Relaxed surfaces of FeB4 (Pnnm)

Miller indices refer to the conventional cell with roughly a = 4.5 Å, b = 5.3 Å, c = 3.0 Å. A slab's termination, or an adsorbate's site, needn't be the most stable one. Unless it was free, the lattice is the bulk crystal's, which may come from another functional.

A (101) slab (40 B and 10 Fe atoms), relaxed in r2SCAN:
50
Lattice="5.2511 0 0 0 5.4195 0 0 0 25.3651" pbc="T T F"
B 0.928 0.106 7.085
B 1.698 2.815 7.085
B 3.248 2.457 7.4
B 4.628 5.166 7.4
B 1.979 1.227 7.845
Fe 0.038 1.822 7.839
B 0.647 3.937 7.845
Fe 2.587 4.532 7.839
B 3.587 0.911 8.238
B 4.29 3.62 8.238
B 1.001 1.549 9.552
B 1.625 4.259 9.552
B 4.568 1.225 9.782
B 3.308 3.935 9.782
Fe 2.626 0.553 10.21
Fe 0 3.263 10.21
B 1.943 2.681 10.578
B 0.683 5.391 10.578
B 3.584 2.392 10.786
B 4.293 5.102 10.786
B 1.653 0.468 12.062
B 0.973 3.177 12.062
B 3.311 0.178 12.266
B 4.566 2.888 12.266
Fe 2.626 2.261 12.683
Fe 0 4.971 12.683
B 0.685 1.634 13.099
B 1.94 4.344 13.099
B 4.278 1.345 13.303
B 3.598 4.055 13.303
B 1.667 2.13 14.58
B 0.958 4.84 14.58
B 3.308 1.841 14.788
B 4.568 4.551 14.788
Fe 0 1.26 15.156
Fe 2.625 3.97 15.156
B 1.943 0.587 15.583
B 0.683 3.297 15.583
B 3.626 0.264 15.813
B 4.251 2.974 15.813
B 0.962 0.902 17.127
B 1.664 3.612 17.127
B 4.604 0.585 17.52
Fe 5.213 2.7 17.526
B 3.272 3.295 17.52
Fe 2.664 5.41 17.526
B 2.003 2.066 17.965
B 0.623 4.776 17.965
B 3.553 1.707 18.28
B 4.324 4.417 18.28

A (121) slab (48 B and 12 Fe atoms, net moment 6.4 μB), relaxed in r2SCAN:
60
Lattice="5.4195 0 0 -2.1055 7.2465 0 0 0 24.6909" pbc="T T F"
B 5.356 0.214 7.33
B 0.238 1.835 7.305
B 1.584 0.859 7.593
B 0.318 4.954 7.725
B -0.091 3.359 7.824
Fe 3.665 1.854 7.93
Fe 2.601 5.607 7.976
B -0.72 6.445 7.99
B 1.585 2.365 8.392
B 2.834 3.633 8.419
B 4.199 0.089 8.942
B 0.839 6.028 8.85
B 4.327 3.221 9.435
B -1.831 6.425 9.44
Fe 1.044 4.028 9.601
Fe 2.103 0.377 9.675
B 3.149 4.69 9.799
B 3.896 1.472 9.875
B 1.164 2.012 10.268
B 0.023 0.559 10.428
B -0.755 4.258 10.724
B 0.405 5.692 10.661
B 1.945 4.769 11.187
B 2.714 1.509 11.26
Fe -0.593 2.265 11.456
Fe -1.659 5.867 11.485
B 1.477 3.051 11.584
B 0.123 7.025 11.665
B 4.96 0.258 12.148
B 1.67 6.104 12.217
B 3.014 2.554 12.543
B 4.198 3.955 12.474
B 0.326 3.034 13.026
B -1.029 7.007 13.107
Fe 3.147 0.547 13.235
Fe 2.107 4.191 13.206
B -0.16 1.303 13.431
B -1.497 5.29 13.504
B 0.043 4.367 14.03
B 1.204 5.8 13.967
B 2.531 2.253 14.263
B 1.39 0.8 14.422
B 4.078 1.34 14.816
B 2.719 5.368 14.892
Fe 0.451 2.435 15.016
Fe -0.595 6.031 15.09
B 2.279 3.634 15.251
B 1.541 6.837 15.255
B 3.774 2.723 15.749
B -0.391 4.03 15.841
B 0.969 0.447 16.299
B 3.034 6.425 16.272
B 1.168 3.614 16.701
Fe 3.267 4.451 16.715
Fe 4.309 0.958 16.761
B 0.539 6.7 16.867
B 0.131 5.104 16.966
B 0.97 1.953 17.098
B 2.316 0.977 17.386
B 2.617 2.598 17.36

A (110) slab (32 B and 8 Fe atoms, net moment 0.3 μB), relaxed in r2SCAN with the first 15 atoms held:
40
Lattice="2.9967 0 0 0 6.9256 0 0 0 27.0535" pbc="T T F"
B 1.498 4.387 11.689
B 0 0.937 12.191
Fe 1.498 2.426 12.413
Fe 0 5.888 12.413
B 0 3.914 12.634
B 1.498 0.464 13.136
B 1.498 5.885 13.918
B 0 2.916 14.005
B 0 4.88 14.244
B 1.498 1.911 14.331
B 1.498 0.406 15.113
B 0 3.881 15.615
Fe 0 1.907 15.836
Fe 1.498 5.37 15.836
B 0 6.858 16.058
B 1.498 6.92 7.101
B 1.498 2.916 7.245
B 0 3.778 7.177
B 0 6.04 7.296
B 1.498 1.449 8.161
B 0 4.886 8.525
Fe 1.498 6.462 9.025
Fe 0 2.968 9.063
B 0 0.997 9.218
B 1.498 4.454 9.652
B 1.498 2.959 10.47
B 0 6.893 10.583
B 0 1.939 10.831
B 1.498 5.868 10.869
B 1.498 3.405 16.524
B 1.498 1.937 17.361
B 0 5.826 17.37
B 0 0.861 17.668
B 1.498 4.833 17.783
B 1.498 3.338 18.673
Fe 0 4.83 19.147
Fe 1.498 1.337 19.155
B 0 6.876 19.312
B 0 2.831 19.417
B 1.498 6.212 19.612

A (211) slab (56 B and 14 Fe atoms), relaxed in r2SCAN:
70
Lattice="6.046 0 0 -2.9706 6.891 0 0 0 25.4078" pbc="T T F"
B 2.963 3.219 7.306
B -1.384 6.872 7.327
B -0.117 3.403 7.475
B -1.661 4.043 7.468
B 0.11 0.572 7.747
B 3.041 0.691 7.657
Fe 4.603 1.939 7.707
Fe 0.028 5.359 7.678
B 1.617 6.776 7.851
B 1.481 3.675 7.961
B 0.266 2.156 8.705
B -1.606 5.404 8.737
B 1.506 5.317 8.844
B 2.906 6.184 9.243
B 3.22 1.709 9.318
Fe 1.503 0.521 9.393
Fe 3.082 3.975 9.354
B 1.654 2.615 9.559
B 4.672 2.57 9.599
B -0.143 5.633 9.791
B -1.28 4.152 10.49
B 2.988 0.383 10.629
B -0.06 0.351 10.703
B 4.415 1.237 10.936
Fe 0.069 2.429 11.004
B 1.723 3.68 11.044
Fe 1.598 5.893 11.002
B 0.131 4.576 11.239
B 3.187 4.521 11.326
B 1.395 0.732 11.524
B 3.272 6.125 12.21
B 4.519 2.311 12.406
B 1.502 2.372 12.367
Fe 3.075 0.973 12.704
B 2.938 3.206 12.666
Fe -1.433 4.419 12.704
B 0.242 5.631 12.742
B -1.339 6.526 13.001
B 1.678 6.465 13.04
B -0.092 2.712 13.198
B 4.756 1.214 13.884
B -0.007 4.316 14.082
B 3.049 4.261 14.169
Fe 1.582 2.944 14.406
B 1.457 5.157 14.363
Fe 3.111 6.408 14.404
B 1.736 0.709 14.472
B 0.165 1.595 14.704
B 3.162 1.563 14.779
B -1.585 4.685 14.917
B 3.323 3.204 15.617
B 1.526 6.222 15.849
B -1.492 6.267 15.808
Fe 4.648 1.425 16.015
B 2.931 0.237 16.09
Fe 0.098 4.862 16.053
B 0.274 2.653 16.165
B 1.674 3.52 16.564
B -1.26 3.433 16.67
B 2.914 6.681 16.702
B 1.7 5.162 17.447
B 1.564 2.061 17.556
Fe 1.548 0.007 17.701
B -0.006 1.374 17.661
Fe 3.153 3.478 17.73
B 3.11 1.255 17.751
B -1.205 4.795 17.94
B 3.297 5.434 17.933
B 4.564 1.966 18.08
B 0.217 5.619 18.102

A (210) slab (40 B and 10 Fe atoms, net moment 4.9 μB), relaxed in r2SCAN with the first 19 atoms held:
50
Lattice="2.9967 0 0 0 11.4318 0 0 0 24.1313" pbc="T T F"
B 0 0.273 10.209
B 1.498 1.33 10.199
B 0 6.441 10.459
Fe 0 8.391 10.839
B 0 10.342 11.218
B 1.498 4.022 11.478
B 0 5.078 11.468
B 1.498 2.352 11.773
Fe 1.498 0.263 11.876
B 1.498 9.607 11.978
B 0 6.88 12.284
B 1.498 7.937 12.273
B 0 1.617 12.533
Fe 0 3.567 12.913
B 0 5.518 13.293
B 0 0.254 13.542
B 1.498 10.629 13.552
B 1.498 8.959 13.847
Fe 1.498 6.871 13.95
B 1.498 2.264 7.186
B 0 3.245 7.413
B 0 8.439 7.459
B 1.498 0.677 7.57
B 1.498 7.779 7.79
Fe 1.498 9.969 7.766
B 1.498 6.065 7.962
B 0 5.065 8.076
B 0 11.322 8.224
Fe 0 1.811 8.889
B 0 3.744 9.072
B 1.498 8.816 9.363
B 0 9.938 9.41
B 1.498 7.164 9.667
Fe 1.498 5.116 9.83
B 1.498 3.013 9.92
B 1.498 4.802 14.072
B 0 2.021 14.346
B 1.498 3.145 14.399
B 0 8.234 14.682
Fe 0 10.16 14.862
B 0 0.64 15.513
B 0 6.941 15.704
B 1.498 5.91 15.762
Fe 1.498 1.993 15.964
B 1.498 4.102 16.036
B 1.498 11.287 16.174
B 0 8.732 16.363
B 0 3.341 16.622
B 1.498 9.704 16.59
Fe 0 5.255 16.925

A (130) slab (56 B and 14 Fe atoms, net moment 9 μB), relaxed in r2SCAN:
70
Lattice="2.9967 0 0 0 14.5289 0 0 0 26.1845" pbc="T T F"
B 0 0.635 7.75
B 0 2.341 7.768
B 1.498 9.277 7.873
B 1.498 1.49 8.123
B 1.498 10.913 8.141
Fe 1.498 5.35 8.215
Fe 0 12.722 8.219
B 1.498 14.303 8.215
B 0 3.864 8.525
B 0 8.462 8.553
B 0 11.028 9.232
B 0 6.617 9.264
B 1.498 13.346 9.571
B 1.498 3.937 9.694
Fe 0 2.255 9.889
Fe 1.498 9.622 9.856
B 1.498 0.587 9.963
B 1.498 5.862 10.05
B 0 8.135 10.199
B 0 12.605 10.317
B 0 0.662 11.013
B 0 10.787 10.976
B 1.498 3.05 11.138
B 1.498 8.188 11.303
Fe 0 6.535 11.421
B 1.498 4.858 11.485
Fe 1.498 13.794 11.545
B 1.498 10.029 11.739
B 0 2.3 11.946
B 0 12.346 11.962
B 0 4.908 12.566
B 0 0.41 12.696
B 1.498 7.277 12.721
B 1.498 12.37 13.021
Fe 1.498 3.469 13.092
Fe 0 10.733 13.092
B 1.498 9.096 13.164
B 0 6.527 13.489
B 1.498 14.19 13.464
B 0 2.029 13.618
B 0 4.637 14.239
B 0 9.121 14.222
B 1.498 11.438 14.446
Fe 1.498 7.672 14.64
B 1.498 2.079 14.7
Fe 0 0.402 14.763
B 1.498 13.278 14.882
B 1.498 3.887 15.046
B 0 6.275 15.171
B 0 10.679 15.208
B 0 8.861 15.867
B 0 13.332 15.985
B 1.498 1.075 16.135
B 1.498 6.351 16.221
Fe 0 4.682 16.296
Fe 1.498 11.844 16.328
B 1.498 3.001 16.491
B 1.498 8.12 16.614
B 0 0.321 16.92
B 0 10.438 16.953
B 0 13.004 17.631
B 0 3.074 17.659
Fe 1.498 1.587 17.97
B 1.498 7.164 17.969
Fe 0 8.744 17.966
B 1.498 10.554 18.044
B 1.498 5.447 18.061
B 1.498 12.19 18.312
B 0 4.597 18.416
B 0 6.303 18.434

A (201) slab (48 B and 12 Fe atoms, net moment 3.3 μB), relaxed in r2SCAN with the first 23 atoms held:
60
Lattice="5.2511 0 0 0 7.504 0 0 0 24.9517" pbc="T T F"
B 1.642 2.743 10.684
Fe 2.626 4.625 10.677
B 3.609 6.507 10.669
B 3.292 2.509 10.995
B 0.667 4.185 11.26
B 0.984 0.188 11.586
Fe 0 2.069 11.578
B 4.267 3.951 11.57
B 4.584 7.458 11.896
B 1.959 1.63 12.162
B 3.609 1.396 12.472
B 1.642 5.136 12.488
Fe 2.626 7.018 12.48
B 3.292 4.902 12.798
B 0.667 6.579 13.063
B 0.984 2.581 13.389
Fe 0 4.463 13.381
B 4.267 6.345 13.374
B 4.584 2.347 13.7
B 1.959 4.023 13.965
B 1.642 0.026 14.291
Fe 2.626 1.908 14.283
B 3.609 3.789 14.275
B 1.669 5.593 7.16
Fe 2.592 7.316 7.199
B 3.263 5.37 7.519
B 0.634 6.866 7.607
B 4.317 6.741 7.822
B 0.946 2.959 8.039
Fe 0.025 4.796 8.129
B 4.607 2.753 8.371
B 1.962 4.32 8.444
B 1.612 0.407 8.784
B 3.585 4.135 8.781
Fe 2.599 2.239 8.931
B 3.312 0.142 9.161
B 0.666 1.788 9.444
B 4.268 1.573 9.698
B 0.991 5.304 9.799
Fe 0.021 7.136 9.806
B 4.571 5.058 10.12
B 1.968 6.74 10.358
B 3.282 7.278 14.646
B 0.671 1.456 14.849
Fe 5.238 6.838 15.115
B 4.273 1.186 15.188
B 0.987 4.946 15.267
B 4.59 4.734 15.578
B 1.961 6.395 15.823
Fe 2.664 4.246 15.974
B 1.658 2.407 16.199
B 3.625 6.145 16.276
B 3.283 2.155 16.519
B 0.609 3.743 16.559
Fe 5.236 1.716 16.872
B 4.287 3.518 16.924
B 1.036 7.275 17.072
B 2.005 1.15 17.34
B 4.708 7.132 17.319
B 3.544 0.732 17.663

A (120) slab (40 B and 10 Fe atoms, net moment 4.5 μB), relaxed in r2SCAN with the first 17 atoms held:
50
Lattice="2.9967 0 0 0 10.4468 0 0 0 25.2105" pbc="T T F"
B 1.498 2.92 10.666
B 0 5.521 10.684
B 1.498 4.678 11.321
B 0 9.918 11.331
Fe 1.498 8.44 11.61
B 1.498 1.754 11.898
B 0 6.961 11.888
B 0 0.911 12.535
B 1.498 3.513 12.553
Fe 0 5.168 12.744
B 1.498 6.823 12.936
B 0 9.425 12.953
B 0 3.375 13.601
B 1.498 8.582 13.591
Fe 1.498 1.896 13.879
B 0 0.417 14.158
B 1.498 5.658 14.167
Fe 1.498 0.648 7.157
B 0 9.75 7.312
B 1.498 4.468 7.403
B 1.498 6.046 7.917
B 0 3.56 7.952
Fe 0 7.817 8.202
B 1.498 9.364 8.192
B 0 1.668 8.384
B 1.498 0.788 9.032
B 0 6.015 9.02
Fe 1.498 4.531 9.408
B 0 3.02 9.549
B 1.498 8.342 9.578
B 0 7.444 10.269
B 1.498 10.048 10.286
Fe 0 1.255 10.5
B 0 4.789 14.821
B 1.498 7.422 14.843
Fe 0 9.063 14.975
B 1.498 0.313 15.207
B 0 2.89 15.213
B 1.498 2.026 15.875
B 0 7.304 15.94
Fe 1.498 5.803 16.094
B 0 4.287 16.503
B 1.498 9.565 16.816
B 1.498 0.833 17.042
B 0 8.634 17.117
Fe 0 2.47 17.283
B 0 10.351 17.367
B 0 6.758 17.547
B 1.498 4.267 17.601
B 1.498 5.849 18.103
